Relaxed structures from a DFT study of interstitial Si in SiC (F-43m)

They can include metastable forms and reference structures, such as a clean host or a free molecule. Learned potentials proposed many of the starting structures, and made any amorphous part.

A periodic cell (C128Si129, charge +3, net moment 1 μB), relaxed in DD-r2SCAN (15.3% exact exchange):
257
Lattice="-8.6887 8.6887 8.6887 8.6887 -8.6887 8.6887 8.6887 8.6887 -8.6887" pbc="T T T"
Si 8.67 6.521 -6.482
Si 6.511 8.693 -6.511
C 7.595 5.427 -5.423
C 5.432 7.6 -5.433
C 5.433 11.942 -5.433
Si 8.686 4.343 -4.338
Si 4.345 4.352 -4.346
Si 6.512 6.517 -4.338
Si 10.859 6.516 -4.333
Si 4.345 8.682 -4.346
Si 6.52 10.855 -4.344
C 3.258 3.261 -3.258
C 7.598 3.255 -3.256
C 11.945 3.259 -3.257
C 5.429 5.431 -3.256
C 9.773 5.429 -3.256
C 3.258 7.602 -3.259
C 7.602 7.601 -3.257
C 5.436 9.768 -3.261
C 3.273 11.917 -3.274
Si 4.363 2.202 -2.174
Si 8.694 2.176 -2.173
Si 13.026 2.176 -2.17
Si 10.86 4.345 -2.171
Si 2.171 4.354 -2.172
Si 6.519 4.351 -2.173
Si 4.343 6.516 -2.172
Si 8.688 6.517 -2.171
Si 2.171 8.678 -2.171
Si 6.519 8.683 -2.17
Si 4.361 10.828 -2.167
Si 2.164 12.838 -2.164
Si 2.144 15.178 -2.144
C 3.282 1.119 -1.066
C 7.609 1.093 -1.082
C 11.945 1.085 -1.087
C 1.085 3.262 -1.085
C 5.437 3.266 -1.082
C 9.775 3.259 -1.086
C 3.258 5.431 -1.085
C 7.603 5.432 -1.086
C 1.084 7.601 -1.084
C 5.429 7.602 -1.087
C 3.258 9.769 -1.085
C 1.066 11.911 -1.066
C 5.424 11.949 -1.094
Si -0.028 0.04 0.028
Si 4.359 0.016 0.014
Si 8.694 0.001 0.002
Si 13.023 0.002 0.002
Si 2.168 2.201 0.018
Si 6.52 2.177 0.001
Si 10.859 2.169 -0.006
Si 15.197 2.177 0.005
Si 8.686 4.343 -0.007
Si -0.003 4.352 0.002
Si 4.345 4.351 0.002
Si 2.171 6.516 0
Si 6.512 6.516 -0.006
Si -0.002 8.683 0.002
Si 4.346 8.68 0.003
Si 2.176 10.828 0.018
Si 6.521 10.854 0.005
Si -0.007 13.027 0.007
Si 2.164 15.198 0.196
C 3.273 -1.07 1.117
C 7.608 -1.083 1.093
C 11.945 -1.088 1.086
C 1.094 1.081 1.084
C 5.433 1.089 1.092
C 9.776 1.088 1.089
C 14.12 1.084 1.084
C -1.085 3.255 1.084
C 3.261 3.265 1.093
C 7.604 3.26 1.09
C 11.949 3.252 1.08
C 1.087 5.431 1.086
C 5.431 5.433 1.089
C 9.773 5.43 1.083
C -1.091 7.601 1.09
C 3.256 7.602 1.086
C 7.595 7.606 1.08
C 1.082 9.768 1.094
C 5.427 9.777 1.084
C -1.087 11.947 1.087
C 3.252 11.956 1.078
C 1.066 14.1 1.123
C -1.078 16.286 1.078
Si 10.856 4.327 2.144
Si 8.671 6.513 2.144
Si 4.361 -2.176 2.206
Si 8.694 -2.173 2.176
Si 13.026 -2.171 2.177
Si 2.167 0.018 2.206
Si 6.52 0.001 2.179
Si 10.859 -0.006 2.169
Si -0.005 2.177 2.18
Si 4.344 2.177 2.179
Si 8.684 2.165 2.168
Si 13.033 2.166 2.168
Si -2.168 4.344 2.168
Si 6.509 4.34 2.168
Si 2.17 4.35 2.176
Si 0.005 6.518 2.169
Si 4.337 6.515 2.169
Si -2.17 8.694 2.169
Si 2.172 8.683 2.177
Si 6.51 8.689 2.168
Si -0.002 10.857 2.177
Si 4.348 10.856 2.178
Si -2.177 13.032 2.176
Si 2.176 13.015 2.206
C 3.258 -3.259 3.264
C 7.6 -3.256 3.257
C 11.945 -3.258 3.26
C 1.084 -1.085 3.264
C 5.436 -1.082 3.266
C 9.775 -1.087 3.259
C -1.085 1.084 3.257
C 3.261 1.092 3.266
C 7.604 1.088 3.261
C 11.95 1.079 3.253
C 1.087 3.256 3.257
C 5.431 3.261 3.261
C 9.782 3.261 3.264
C -1.079 5.427 3.252
C 3.256 5.432 3.26
C 7.604 5.439 3.264
C -3.268 7.595 3.268
C 1.086 7.601 3.26
C 5.422 7.606 3.253
C -1.089 9.773 3.261
C 3.255 9.778 3.256
C 7.597 9.778 3.256
C -3.261 11.945 3.261
C 1.082 11.94 3.265
Si 10.844 6.5 4.137
Si 8.687 -4.338 4.344
Si 10.86 -2.172 4.345
Si 8.686 -0.009 4.343
Si 10.856 2.139 4.327
Si 6.511 2.167 4.34
Si -4.329 4.331 4.329
Si 0.006 4.343 4.344
Si 4.335 4.343 4.343
Si 8.66 4.317 4.304
Si -2.143 6.519 4.325
Si 2.171 6.517 4.345
Si 6.483 6.512 4.327
Si -4.318 8.716 4.318
Si 0.007 8.691 4.343
Si 4.337 8.69 4.343
Si -2.17 10.864 4.34
Si 6.51 10.866 4.344
Si 4.346 -4.346 4.354
Si 6.519 -2.173 4.351
Si -0.003 0.002 4.354
Si 4.345 0.002 4.352
Si 2.17 2.176 4.351
Si 2.172 10.857 4.351
C 7.595 -5.424 5.428
C 5.429 -3.257 5.432
C 9.773 -3.258 5.43
C 3.258 -1.085 5.432
C 7.602 -1.087 5.433
C 1.087 1.086 5.432
C 5.432 1.089 5.433
C 9.773 1.081 5.43
C -1.08 3.252 5.428
C 3.257 3.259 5.433
C 7.61 3.267 5.436
C -3.227 5.411 5.406
C 1.086 5.43 5.43
C 5.424 5.43 5.43
C 9.806 5.463 5.435
C -1.084 7.603 5.43
C 3.256 7.604 5.43
C 7.572 7.619 5.415
C -3.268 9.766 5.438
C 1.086 9.774 5.432
C 5.422 9.781 5.428
C -5.482 7.552 5.481
Si 8.671 -6.488 6.521
Si 6.512 -4.338 6.518
Si 4.343 -2.172 6.517
Si 8.688 -2.172 6.517
Si 2.171 0 6.517
Si 6.512 -0.006 6.516
Si 8.67 2.139 6.512
Si 0.005 2.169 6.518
Si 4.337 2.168 6.516
Si -2.144 4.327 6.521
Si 2.171 4.345 6.517
Si 6.482 4.327 6.512
Si -4.137 6.5 6.533
Si 0.008 6.517 6.517
Si 4.333 6.516 6.518
Si 8.493 6.51 6.524
Si -2.143 8.708 6.515
Si 2.171 8.688 6.517
Si 6.483 8.706 6.521
Si -6.534 8.896 6.533
C 5.432 -5.432 7.601
C 3.258 -3.259 7.602
C 7.603 -3.258 7.602
C 1.085 -1.085 7.602
C 5.429 -1.087 7.603
C -1.089 1.088 7.601
C 3.256 1.085 7.603
C 7.595 1.08 7.606
C 1.086 3.259 7.602
C 5.423 3.252 7.606
C -1.084 5.43 7.604
C 3.256 5.429 7.604
C 7.566 5.411 7.622
C -5.435 5.463 7.571
C -7.571 7.598 7.571
C -3.227 7.627 7.623
C 1.086 7.603 7.604
C 5.424 7.604 7.604
C 7.604 9.77 7.594
Si 4.345 -4.345 8.683
Si 2.171 -2.172 8.68
Si 6.519 -2.171 8.683
Si -0.002 0.001 8.683
Si 4.345 0.002 8.682
Si 2.172 2.176 8.683
Si 6.512 2.169 8.69
Si -4.305 4.317 8.717
Si 0.007 4.343 8.691
Si 4.337 4.343 8.691
Si -2.144 6.513 8.706
Si 2.171 6.517 8.689
Si 6.482 6.521 8.707
C 5.437 -3.261 9.768
C 3.258 -1.085 9.773
C 1.082 1.093 9.768
C 5.428 1.084 9.777
C -1.09 3.261 9.773
C 3.256 3.255 9.779
C -3.264 5.439 9.773
C 1.086 5.432 9.774
C 5.423 5.427 9.782
Si 4.363 -2.17 10.832
Si 2.173 0.02 10.832
Si -0.001 2.177 10.857
Si 4.349 2.176 10.858
Si -2.168 4.34 10.868
Si 2.172 4.351 10.858
C 3.282 -3.278 11.915
C 1.065 -1.062 11.915
C -3.262 3.261 11.946
C 1.082 3.266 11.94
C 3.25 1.077 11.956
Si -0.014 0.016 13.017
Si 2.173 2.202 13.014
C 1.065 1.119 14.095

A periodic cell (C128Si129, charge +2, net moment 2 μB), relaxed in DD-r2SCAN (15.3% exact exchange):
257
Lattice="-8.6887 8.6887 8.6887 8.6887 -8.6887 8.6887 8.6887 8.6887 -8.6887" pbc="T T T"
Si 8.671 6.519 -6.493
C 7.595 5.428 -5.424
C 5.432 7.601 -5.433
Si 8.686 4.343 -4.339
Si 4.345 4.35 -4.345
Si 6.512 6.517 -4.339
Si 10.859 6.516 -4.337
Si 4.345 8.684 -4.346
Si 6.518 10.857 -4.345
C 3.258 3.261 -3.258
C 7.599 3.256 -3.256
C 11.944 3.259 -3.258
C 5.428 5.431 -3.257
C 9.773 5.43 -3.257
C 3.258 7.602 -3.259
C 7.602 7.601 -3.258
C 5.436 9.767 -3.261
C 3.277 11.914 -3.275
Si 4.36 2.197 -2.174
Si 8.693 2.175 -2.173
Si 13.027 2.175 -2.171
Si 6.518 4.35 -2.173
Si 10.86 4.345 -2.172
Si 4.343 6.516 -2.172
Si 8.688 6.517 -2.172
Si 2.171 8.681 -2.172
Si 6.518 8.683 -2.171
Si 4.36 10.832 -2.17
C 3.28 1.118 -1.063
C 7.609 1.093 -1.083
C 1.084 3.261 -1.085
C 5.436 3.266 -1.083
C 9.775 3.259 -1.087
C 3.257 5.431 -1.085
C 7.602 5.432 -1.087
C 1.084 7.602 -1.085
C 5.428 7.602 -1.087
C 3.258 9.771 -1.085
C 1.067 11.914 -1.065
C 5.42 11.953 -1.091
Si -0.016 0.026 0.026
Si 4.36 0.017 0.017
Si 8.693 0.001 0.002
Si 13.025 0.001 0.002
Si 2.169 2.197 0.018
Si 6.52 2.177 0.001
Si 10.859 2.169 -0.005
Si 15.201 2.173 0.004
Si 8.686 4.343 -0.006
Si -0.002 4.35 0.002
Si 4.345 4.35 0.002
Si 2.171 6.516 0
Si 6.512 6.516 -0.005
Si -0.003 8.684 0.002
Si 4.345 8.682 0.002
Si 2.173 10.832 0.018
Si 6.516 10.858 0.004
Si -0.009 13.026 0.01
Si 2.168 15.202 0.199
C 3.28 -1.064 1.118
C 7.609 -1.083 1.093
C 1.093 1.082 1.083
C 5.435 1.092 1.092
C 9.776 1.087 1.088
C 14.119 1.084 1.084
C -1.085 3.256 1.084
C 3.26 3.266 1.093
C 7.604 3.261 1.088
C 11.949 3.252 1.08
C 1.086 5.431 1.085
C 5.431 5.433 1.088
C 9.773 5.429 1.081
C -1.09 7.601 1.09
C 3.255 7.602 1.086
C 7.595 7.605 1.08
C 1.082 9.767 1.093
C 5.427 9.776 1.084
C 3.251 11.953 1.077
C 1.062 14.096 1.12
Si 10.854 4.329 2.144
Si 8.673 6.511 2.144
Si 4.36 -2.174 2.198
Si 8.693 -2.173 2.176
Si 13.027 -2.172 2.176
Si 2.169 0.017 2.198
Si 6.52 0.001 2.177
Si 10.859 -0.005 2.169
Si 15.201 0.004 2.174
Si -0.004 2.175 2.176
Si 4.344 2.177 2.177
Si 8.685 2.167 2.168
Si 13.033 2.168 2.168
Si 2.17 4.35 2.176
Si 6.511 4.342 2.168
Si 0.004 6.517 2.169
Si 4.338 6.516 2.169
Si 2.171 8.683 2.176
Si 6.511 8.69 2.168
Si -0.002 10.857 2.175
Si 4.347 10.858 2.174
Si 2.173 13.017 2.196
C 3.258 -3.259 3.261
C 7.599 -3.257 3.257
C 11.944 -3.258 3.26
C 1.084 -1.085 3.261
C 5.436 -1.083 3.266
C 9.775 -1.087 3.26
C -1.085 1.084 3.256
C 3.26 1.093 3.266
C 7.604 1.088 3.261
C 11.949 1.08 3.252
C 1.086 3.256 3.257
C 5.431 3.261 3.261
C 9.78 3.261 3.262
C 14.119 3.255 3.256
C -1.081 5.428 3.252
C 3.256 5.432 3.26
C 7.604 5.437 3.262
C 1.085 7.601 3.26
C 5.423 7.605 3.252
C -1.09 9.773 3.26
C 3.255 9.778 3.256
C 7.599 9.775 3.256
C -3.262 11.945 3.26
C 1.082 11.94 3.265
Si 10.839 6.496 4.156
Si 8.686 -4.34 4.344
Si 10.86 -2.172 4.345
Si 8.686 -0.007 4.343
Si 10.854 2.144 4.33
Si 6.51 2.167 4.342
Si -4.336 4.337 4.337
Si 0.004 4.343 4.344
Si 4.336 4.343 4.343
Si 8.662 4.319 4.319
Si -2.15 6.519 4.329
Si 2.171 6.517 4.345
Si 6.487 6.511 4.33
Si -4.32 8.715 4.33
Si 0.005 8.69 4.344
Si 4.338 8.69 4.343
Si -2.17 10.864 4.341
Si 2.171 10.858 4.35
Si 6.511 10.863 4.344
Si 4.345 -4.346 4.35
Si 6.518 -2.173 4.35
Si -0.002 0.001 4.35
Si 4.345 0.001 4.35
Si 2.17 2.175 4.35
C 7.595 -5.424 5.428
C 5.428 -3.257 5.431
C 9.773 -3.258 5.43
C 3.257 -1.086 5.431
C 7.602 -1.087 5.432
C 1.086 1.085 5.431
C 5.431 1.087 5.433
C 9.773 1.08 5.43
C -1.081 3.252 5.428
C 3.256 3.259 5.432
C 7.604 3.261 5.437
C -3.226 5.408 5.408
C 1.085 5.43 5.43
C 5.423 5.429 5.43
C 9.785 5.441 5.442
C -1.085 7.603 5.43
C 3.256 7.604 5.43
C 7.568 7.623 5.413
C -3.263 9.771 5.439
C 1.086 9.774 5.432
C 5.422 9.781 5.428
C -5.457 7.577 5.475
Si 8.671 -6.493 6.519
Si 6.512 -4.34 6.517
Si 10.859 -4.338 6.516
Si 4.342 -2.172 6.517
Si 8.688 -2.172 6.517
Si 2.171 -0.001 6.517
Si 6.512 -0.005 6.516
Si 8.673 2.144 6.512
Si 0.004 2.169 6.517
Si 4.338 2.169 6.516
Si 10.839 4.156 6.496
Si -2.15 4.328 6.519
Si 2.171 4.345 6.517
Si 6.487 4.329 6.512
Si -4.147 6.513 6.513
Si 0.006 6.516 6.516
Si 4.336 6.516 6.517
Si 8.499 6.496 6.496
Si 10.841 6.498 6.498
Si -2.148 8.706 6.515
Si 2.171 8.688 6.517
Si 6.487 8.706 6.519
C 5.432 -5.434 7.601
C 3.258 -3.259 7.602
C 7.602 -3.258 7.602
C 1.084 -1.085 7.602
C 5.428 -1.088 7.602
C -1.09 1.089 7.601
C 3.255 1.085 7.602
C 7.595 1.08 7.606
C 1.085 3.259 7.602
C 5.423 3.252 7.606
C -1.085 5.43 7.604
C 3.256 5.429 7.604
C 7.568 5.413 7.623
C -5.457 5.474 7.578
C -7.56 7.577 7.578
C -3.228 7.625 7.625
C 1.085 7.603 7.603
C 5.425 7.603 7.604
C 3.256 9.774 7.601
C 7.608 9.765 7.597
Si 4.345 -4.346 8.684
Si 2.171 -2.172 8.682
Si 6.518 -2.172 8.684
Si -0.003 0.002 8.684
Si 4.345 0.001 8.683
Si 2.171 2.175 8.684
Si 6.511 2.168 8.69
Si -4.32 4.329 8.715
Si 0.005 4.343 8.691
Si 4.338 4.342 8.691
Si -2.148 6.515 8.706
Si 2.171 6.516 8.688
Si 6.487 6.519 8.706
C 5.436 -3.261 9.768
C 3.258 -1.085 9.771
C 1.082 1.093 9.768
C 5.427 1.084 9.776
C -1.09 3.26 9.773
C 3.255 3.255 9.778
C 7.599 3.255 9.776
C -3.263 5.439 9.771
C 1.085 5.431 9.774
C 5.422 5.427 9.782
C 3.256 7.601 9.774
C 7.608 7.597 9.766
Si 4.36 -2.17 10.833
Si 2.173 0.017 10.833
Si 6.518 -4.346 10.857
Si 6.516 0.004 10.858
Si -0.002 2.175 10.857
Si 4.347 2.173 10.858
Si -2.17 4.341 10.864
Si 2.171 4.349 10.858
Si 6.511 4.343 10.864
C 3.277 -3.276 11.914
C 1.067 -1.066 11.914
C -3.262 3.26 11.945
C 1.082 3.265 11.941
C 5.42 -1.092 11.954
C 3.251 1.077 11.954
Si -0.008 0.01 13.026
Si 2.173 2.196 13.017
C 1.062 1.119 14.097
Si 2.168 0.199 15.202

A periodic cell (C128Si129, charge +4), relaxed in r2SCAN:
257
Lattice="-8.7134 8.7134 8.7134 8.7134 -8.7134 8.7134 8.7134 8.7134 -8.7134" pbc="T T T"
C 11.977 5.443 -5.443
C 9.799 7.622 -5.444
C 7.621 9.8 -5.443
Si 6.539 6.555 -4.393
C 3.273 3.276 -3.261
C 9.795 5.437 -3.261
C 5.425 5.465 -3.3
C 7.615 7.617 -3.261
C 5.441 9.809 -3.274
Si 6.534 4.356 -2.392
Si 10.927 4.361 -2.198
Si 4.339 6.552 -2.195
Si 8.752 6.575 -2.218
Si 6.539 8.749 -2.198
Si 4.354 10.899 -2.179
Si 2.181 13.068 -2.171
C 3.273 1.096 -1.081
C 9.834 3.248 -1.109
C 5.48 3.303 -1.054
C 7.588 5.41 -1.054
C 3.234 5.465 -1.109
C 9.795 7.617 -1.081
C 5.425 7.656 -1.109
C 3.26 9.809 -1.092
C 1.087 11.982 -1.088
C 3.267 14.158 -1.088
Si 6.534 1.965 0
Si 2.141 2.158 -0.005
Si 10.927 2.158 0.005
Si 4.142 4.357 0
Si 6.534 4.357 0
Si 8.926 4.356 0
Si 2.141 6.555 0.005
Si 6.534 6.749 0
Si 4.335 8.749 0.005
Si 2.173 10.899 0.002
Si -0.002 13.07 0
Si 2.173 15.241 -0.001
C 11.977 -1.087 1.087
C 16.335 -1.09 1.089
C 1.081 1.082 1.093
C 5.425 1.057 1.109
C 9.795 1.095 1.081
C 14.159 1.09 1.088
C 3.234 3.248 1.109
C -1.092 3.266 1.09
C 7.588 3.303 1.054
C 11.985 3.267 1.09
C 1.083 5.446 1.09
C 5.48 5.411 1.054
C 9.834 5.465 1.109
C 3.273 7.618 1.081
C 7.643 7.656 1.109
C 1.091 9.8 1.087
C 5.444 9.807 1.09
C -1.09 11.98 1.088
C 3.267 11.982 1.088
C 1.087 14.158 1.089
Si 2.171 -0.006 2.178
Si 6.539 -0.037 2.198
Si 10.898 -0.008 2.185
Si 15.249 0.004 2.171
Si 8.752 2.138 2.218
Si -0.009 2.177 2.18
Si 4.339 2.161 2.195
Si 13.079 2.175 2.181
Si -2.18 4.357 2.178
Si 2.141 4.362 2.198
Si 10.927 4.351 2.198
Si -0.012 6.537 2.181
Si 4.315 6.575 2.219
Si 8.729 6.552 2.195
Si 2.169 8.721 2.185
Si 6.529 8.75 2.198
Si 0 10.89 2.171
Si 4.353 10.902 2.181
Si 2.181 13.072 2.171
Si 0.001 15.251 2.168
Si 6.534 4.357 2.392
C 7.622 -3.269 3.267
C 5.441 -1.096 3.274
C 9.799 -1.088 3.266
C 14.155 -1.083 3.261
C 3.263 1.086 3.271
C 7.615 1.095 3.261
C 11.978 1.091 3.266
C 5.425 3.248 3.3
C -3.268 3.269 3.267
C 1.081 3.264 3.274
C 9.795 3.276 3.261
C -1.091 5.444 3.267
C 3.273 5.437 3.261
C 7.643 5.465 3.3
C -3.266 7.627 3.27
C 1.09 7.622 3.266
C 5.453 7.618 3.261
C -1.087 9.796 3.261
C 3.268 9.8 3.266
C 1.094 11.977 3.261
C -1.09 14.16 3.263
Si 2.185 -2.172 4.349
Si 0.005 0.007 4.349
Si -2.185 10.872 4.321
Si 0.019 13.075 4.32
Si 6.536 -2.186 4.361
Si 10.885 -2.179 4.351
Si 4.356 -0.006 4.363
Si 8.718 -0.008 4.364
Si 13.069 0.005 4.351
Si -2.178 2.185 4.353
Si 2.171 2.179 4.363
Si 6.539 2.158 4.393
Si 10.898 2.172 4.364
Si -4.351 4.355 4.361
Si -0.009 4.358 4.361
Si 4.336 4.362 4.393
Si 8.732 4.351 4.393
Si -2.181 6.528 4.353
Si 2.17 6.541 4.364
Si 6.529 6.555 4.393
Si -0.002 8.708 4.351
Si 4.349 8.721 4.364
Si 2.183 10.892 4.351
C 7.622 -5.445 5.447
C 5.446 -3.269 5.447
C 9.794 -3.264 5.44
C 3.264 -1.092 5.448
C 7.621 -1.087 5.444
C 11.977 -1.086 5.443
C 1.086 1.087 5.448
C 9.799 1.091 5.444
C -1.092 3.268 5.447
C 11.977 3.27 5.443
C -3.268 5.445 5.447
C 1.091 5.443 5.444
C -5.445 7.626 5.448
C -1.087 7.617 5.44
C 3.268 7.622 5.444
C 1.091 9.799 5.443
C 5.447 9.8 5.443
C -1.071 11.961 5.414
C 3.273 11.977 5.44
C 5.441 1.082 5.453
C 3.26 3.264 5.453
C 7.624 3.267 5.451
C 5.444 5.446 5.451
C 9.808 5.449 5.453
C 7.626 7.631 5.453
C -3.261 9.809 5.452
Si 6.534 -4.357 6.535
Si 10.854 -4.362 6.516
Si 4.366 -2.176 6.533
Si 8.704 -2.178 6.534
Si 2.185 0.007 6.529
Si 6.535 -0.004 6.543
Si 10.885 0.005 6.536
Si 0.001 2.189 6.533
Si 4.354 2.177 6.543
Si 8.715 2.176 6.546
Si -2.18 4.356 6.536
Si 2.173 4.358 6.543
Si 6.534 4.356 6.548
Si -4.361 6.524 6.533
Si 0 6.527 6.534
Si 4.353 6.538 6.546
Si 8.713 6.536 6.543
Si -2.185 8.677 6.515
Si 2.183 8.707 6.536
Si 6.532 8.717 6.543
Si -4.398 10.852 6.495
Si 0.016 10.875 6.518
Si 4.363 10.89 6.534
C 7.622 -7.624 7.626
C 5.446 -5.447 7.623
C 9.796 -5.447 7.624
C 3.271 -3.267 7.624
C 7.622 -3.267 7.624
C 5.445 -1.09 7.626
C 9.794 -1.083 7.621
C -1.09 1.094 7.624
C 3.264 1.086 7.627
C 7.622 1.089 7.625
C -3.27 3.269 7.623
C 1.087 3.268 7.626
C 5.444 3.266 7.626
C -1.089 5.444 7.623
C 3.267 5.444 7.625
C 7.624 5.447 7.626
C -7.623 7.627 7.627
C -3.27 7.619 7.624
C 1.094 7.617 7.621
C 5.446 7.623 7.625
C -1.071 9.77 7.605
C 3.273 9.796 7.621
Si 6.534 -6.535 8.714
Si 4.368 -4.357 8.714
Si 8.699 -4.357 8.714
Si 2.213 -2.159 8.709
Si 6.534 -2.179 8.714
Si 0.019 0.036 8.709
Si 4.363 0.004 8.712
Si 8.705 0.004 8.715
Si -2.18 2.191 8.714
Si 2.181 2.185 8.712
Si 6.534 2.178 8.714
Si -4.358 4.356 8.714
Si -0.001 4.356 8.714
Si 4.356 4.357 8.714
Si -2.18 6.522 8.714
Si 2.181 6.528 8.715
Si 6.534 6.535 8.714
Si -4.378 8.677 8.709
Si 0.019 8.677 8.719
Si 4.363 8.709 8.715
Si 8.705 8.709 8.712
C 5.446 -3.267 9.804
C 3.273 -1.083 9.806
C 7.622 -1.09 9.801
C 1.095 1.096 9.806
C 5.446 1.089 9.802
C -1.089 3.269 9.804
C 3.267 3.269 9.802
C -3.27 5.444 9.804
C 1.087 5.445 9.802
C 5.444 5.447 9.802
C -5.454 7.617 9.806
C -1.09 7.619 9.803
Si 4.363 -2.178 10.893
Si 2.183 0.005 10.892
Si 6.532 -0.004 10.885
Si 0 2.186 10.893
Si 4.353 2.175 10.882
Si -2.18 4.357 10.892
Si 2.173 4.355 10.885
Si 6.534 4.357 10.879
Si -4.359 6.527 10.893
Si 0.002 6.524 10.895
Si 4.354 6.536 10.884
C 3.273 -3.264 11.987
C 1.091 -1.086 11.984
C -1.087 1.096 11.988
C 3.268 1.091 11.983
C -3.267 3.268 11.981
C 1.091 3.27 11.984
C 5.444 3.267 11.976
C 3.26 5.449 11.974
Si 4.336 4.351 13.034
Si 2.183 -2.179 13.076
Si -0.002 0.005 13.076
Si 4.349 -0.008 13.063
Si -2.181 2.185 13.074
Si 2.17 2.172 13.063
Si -4.351 4.358 13.066
Si -0.008 4.355 13.066
C 1.09 1.091 14.162
Si 2.17 -0.008 15.243
Si -0.012 2.176 15.246
